Relaxed structures from a DFT study of AlH(MeCp) adsorbed on Al/Sc-terminated Al3Sc(111)

They can include metastable forms and reference structures, such as a clean host or a free molecule. Learned potentials proposed many of the starting structures, and made any amorphous part.

A slab (Al49C6H8Sc16), relaxed in rev-vdW-DF2 with the first 32 atoms held:
79
Lattice="11.5808 0 0 -5.7904 10.0292 0 0 0 25" pbc="T T F"
Sc 0 0 6
Al 2.895 0 6
Sc 5.79 0 6
Al 8.686 0 6
Al -1.448 2.507 6
Al 1.448 2.507 6
Al 4.343 2.507 6
Al 7.238 2.507 6
Sc -2.895 5.015 6
Al 0 5.015 6
Sc 2.895 5.015 6
Al 5.79 5.015 6
Al -4.343 7.522 6
Al -1.448 7.522 6
Al 1.448 7.522 6
Al 4.343 7.522 6
Al 1.448 0.836 8.364
Al 4.343 0.836 8.364
Al 7.238 0.836 8.364
Al 10.133 0.836 8.364
Sc 0 3.343 8.364
Al 2.895 3.343 8.364
Sc 5.79 3.343 8.364
Al 8.686 3.343 8.364
Al -1.448 5.85 8.364
Al 1.448 5.85 8.364
Al 4.343 5.85 8.364
Al 7.238 5.85 8.364
Sc -2.895 8.358 8.364
Al 0 8.358 8.364
Sc 2.895 8.358 8.364
Al 5.79 8.358 8.364
Sc 2.893 1.684 10.727
Al 5.801 1.689 10.743
Sc 8.683 1.67 10.721
Sc -0.004 6.692 10.72
Sc 5.788 6.694 10.72
Al -0.011 1.7 10.755
Al -1.429 4.169 10.767
Al 1.407 4.166 10.777
Al 4.373 4.17 10.773
Al 7.207 4.165 10.775
Al -2.897 6.728 10.773
Al 2.893 6.706 10.767
Al -4.321 9.188 10.764
Al -1.476 9.185 10.765
Al 1.47 9.179 10.766
Al 4.311 9.177 10.771
Sc 11.574 0.005 13.049
Sc 5.788 0.008 13.057
Sc -2.896 5.021 13.059
Sc 2.896 5 13.091
Al -1.437 2.527 13.246
Al 1.389 2.509 13.225
Al 4.408 2.515 13.173
Al 7.236 2.52 13.241
Al -0.026 5.005 13.233
Al 5.809 5.011 13.24
Al 4.33 7.543 13.239
Al 1.461 7.554 13.228
Al -2.906 10.024 13.2
Al -4.327 7.547 13.266
Al -1.464 7.54 13.27
Al 2.885 10.006 13.255
H 2.924 5.188 15.062
Al 3.045 3.51 15.376
H 4.628 0.134 15.973
H 5.904 1.373 16.166
H 2.05 0.873 16.48
C 5.007 0.935 16.63
C 2.549 1.779 16.818
C 3.955 1.967 16.885
C 1.904 2.991 17.222
H 0.831 3.164 17.254
C 4.18 3.316 17.31
H 5.155 3.783 17.439
H 5.318 0.463 17.576
C 2.918 3.931 17.554
H 2.759 4.964 17.852

A slab (Al49C6H8Sc16), relaxed in rev-vdW-DF2 with the first 32 atoms held:
79
Lattice="11.5808 0 0 -5.7904 10.0292 0 0 0 25" pbc="T T F"
Sc 0 0 6
Al 2.895 0 6
Sc 5.79 0 6
Al 8.686 0 6
Al -1.448 2.507 6
Al 1.448 2.507 6
Al 4.343 2.507 6
Al 7.238 2.507 6
Sc -2.895 5.015 6
Al 0 5.015 6
Sc 2.895 5.015 6
Al 5.79 5.015 6
Al -4.343 7.522 6
Al -1.448 7.522 6
Al 1.448 7.522 6
Al 4.343 7.522 6
Al 1.448 0.836 8.364
Al 4.343 0.836 8.364
Al 7.238 0.836 8.364
Al 10.133 0.836 8.364
Sc 0 3.343 8.364
Al 2.895 3.343 8.364
Sc 5.79 3.343 8.364
Al 8.686 3.343 8.364
Al -1.448 5.85 8.364
Al 1.448 5.85 8.364
Al 4.343 5.85 8.364
Al 7.238 5.85 8.364
Sc -2.895 8.358 8.364
Al 0 8.358 8.364
Sc 2.895 8.358 8.364
Al 5.79 8.358 8.364
Sc 2.884 1.667 10.731
Sc 8.679 1.672 10.72
Sc -0.001 6.691 10.726
Sc 5.783 6.685 10.722
Al -1.462 9.176 10.745
Al -0.008 1.715 10.772
Al 5.783 1.704 10.766
Al -1.429 4.17 10.768
Al 1.419 4.177 10.753
Al 4.359 4.162 10.766
Al 7.202 4.16 10.772
Al -2.898 6.72 10.775
Al 2.893 6.721 10.77
Al -4.317 9.172 10.768
Al 1.472 9.181 10.762
Al 4.323 9.185 10.76
Sc 2.888 5.016 13.05
Sc -0.004 10.026 13.046
Sc 0.008 0.006 13.071
Sc 8.679 5.014 13.059
Al -1.454 2.535 13.233
Al 4.344 2.514 13.222
Al 1.415 2.558 13.217
Al -0.013 4.995 13.248
Al -4.33 7.512 13.241
Al 4.319 7.521 13.238
Al -2.871 9.969 13.194
Al 2.876 10 13.22
Al 7.215 2.513 13.27
Al 5.776 4.987 13.267
Al -1.458 7.522 13.259
Al 1.466 7.542 13.256
H 5.589 9.917 15.034
Al 1.284 0.673 15.364
H 2.92 2.868 16.53
H 3.983 0.39 16.586
C 2.972 0.659 16.88
C 2.413 1.962 16.852
C 1.041 1.857 17.247
H 0.329 2.678 17.298
C -3.843 9.78 17.296
H -3.739 8.7 17.386
C 0.758 0.493 17.552
H 10.187 0.551 17.623
H 5.086 8.942 17.616
C 5.231 9.965 17.99
H 5.168 9.934 19.09

A slab (Al49C6H8Sc16), relaxed in rev-vdW-DF2 with the first 32 atoms held:
79
Lattice="11.5808 0 0 -5.7904 10.0292 0 0 0 25" pbc="T T F"
Sc 0 0 6
Al 2.895 0 6
Sc 5.79 0 6
Al 8.686 0 6
Al -1.448 2.507 6
Al 1.448 2.507 6
Al 4.343 2.507 6
Al 7.238 2.507 6
Sc -2.895 5.015 6
Al 0 5.015 6
Sc 2.895 5.015 6
Al 5.79 5.015 6
Al -4.343 7.522 6
Al -1.448 7.522 6
Al 1.448 7.522 6
Al 4.343 7.522 6
Al 1.448 0.836 8.364
Al 4.343 0.836 8.364
Al 7.238 0.836 8.364
Al 10.133 0.836 8.364
Sc 0 3.343 8.364
Al 2.895 3.343 8.364
Sc 5.79 3.343 8.364
Al 8.686 3.343 8.364
Al -1.448 5.85 8.364
Al 1.448 5.85 8.364
Al 4.343 5.85 8.364
Al 7.238 5.85 8.364
Sc -2.895 8.358 8.364
Al 0 8.358 8.364
Sc 2.895 8.358 8.364
Al 5.79 8.358 8.364
Al 0.006 1.686 10.742
Sc 2.892 1.674 10.72
Sc 8.681 1.676 10.718
Sc -0.004 6.69 10.721
Sc 5.788 6.689 10.725
Al 5.786 1.704 10.772
Al -1.41 4.16 10.789
Al 1.429 4.166 10.754
Al 4.369 4.167 10.761
Al 7.21 4.166 10.765
Al -2.896 6.713 10.767
Al 2.89 6.723 10.768
Al -4.318 9.177 10.764
Al -1.477 9.181 10.773
Al 1.47 9.181 10.771
Al 4.312 9.181 10.765
Sc 2.894 5.016 13.047
Sc -0.002 0.004 13.052
Sc 5.785 0.002 13.061
Sc -2.884 5.004 13.085
Al 1.42 2.529 13.203
Al 7.202 2.505 13.235
Al 10.123 2.466 13.19
Al 5.773 4.979 13.228
Al -4.323 7.556 13.231
Al -1.466 7.55 13.236
Al 2.885 10.005 13.233
Al 4.352 2.526 13.252
Al 0.023 5.046 13.25
Al 1.466 7.538 13.253
Al 4.332 7.53 13.268
Al -2.907 10.013 13.253
H 8.51 5.105 15.051
Al -1.711 4.12 15.378
H 0.405 1.075 15.985
H 10.28 0.567 16.169
H 1.028 3.68 16.518
C -0.482 1.135 16.638
C -0.011 3.689 16.842
C -0.867 2.556 16.895
C 9.426 3.022 17.312
C -0.752 4.844 17.25
H -0.375 5.863 17.294
H 8.537 2.403 17.422
H -0.227 0.63 17.585
C -2.072 4.421 17.564
H -2.897 5.067 17.854

A slab (Al49C6H8Sc16), relaxed in rev-vdW-DF2 with the first 32 atoms held:
79
Lattice="11.5808 0 0 -5.7904 10.0292 0 0 0 25" pbc="T T F"
Sc 0 0 6
Al 2.895 0 6
Sc 5.79 0 6
Al 8.686 0 6
Al -1.448 2.507 6
Al 1.448 2.507 6
Al 4.343 2.507 6
Al 7.238 2.507 6
Sc -2.895 5.015 6
Al 0 5.015 6
Sc 2.895 5.015 6
Al 5.79 5.015 6
Al -4.343 7.522 6
Al -1.448 7.522 6
Al 1.448 7.522 6
Al 4.343 7.522 6
Al 1.448 0.836 8.364
Al 4.343 0.836 8.364
Al 7.238 0.836 8.364
Al 10.133 0.836 8.364
Sc 0 3.343 8.364
Al 2.895 3.343 8.364
Sc 5.79 3.343 8.364
Al 8.686 3.343 8.364
Al -1.448 5.85 8.364
Al 1.448 5.85 8.364
Al 4.343 5.85 8.364
Al 7.238 5.85 8.364
Sc -2.895 8.358 8.364
Al 0 8.358 8.364
Sc 2.895 8.358 8.364
Al 5.79 8.358 8.364
Al 0.008 1.693 10.746
Sc 2.891 1.67 10.726
Sc 8.683 1.683 10.73
Sc -0.003 6.692 10.722
Sc 5.787 6.692 10.72
Al 5.777 1.696 10.753
Al -1.417 4.168 10.765
Al 1.417 4.164 10.775
Al 4.359 4.168 10.768
Al 7.195 4.163 10.774
Al -2.899 6.708 10.759
Al 2.893 6.727 10.773
Al -4.321 9.179 10.762
Al -1.479 9.177 10.771
Al 1.469 9.188 10.766
Al 4.311 9.184 10.766
Sc 0.002 0.005 13.047
Sc 5.785 0.005 13.051
Sc 2.893 5.02 13.06
Sc 8.687 5.005 13.068
Al -1.38 2.518 13.186
Al 4.354 2.527 13.247
Al 7.179 2.509 13.224
Al 0.016 5.007 13.239
Al 5.764 5.008 13.234
Al -1.459 7.544 13.237
Al -4.327 7.552 13.22
Al 2.889 10.024 13.217
Al 1.444 2.516 13.259
Al 1.464 7.546 13.268
Al 4.326 7.54 13.27
Al -2.903 10.003 13.256
H -2.867 5.247 15.031
Al 8.726 3.567 15.362
H 9.133 0.812 16.405
C 8.992 1.821 16.787
H 6.762 2.002 16.927
H -0.493 2.622 16.87
C -1.559 2.782 17.022
C 7.746 2.449 17.054
H -0.437 5.287 17.364
H -1.993 6.146 17.432
C 8.011 3.788 17.475
C -2.159 3.997 17.47
H 7.263 4.539 17.718
C -1.444 5.269 17.806
H -1.335 5.379 18.896
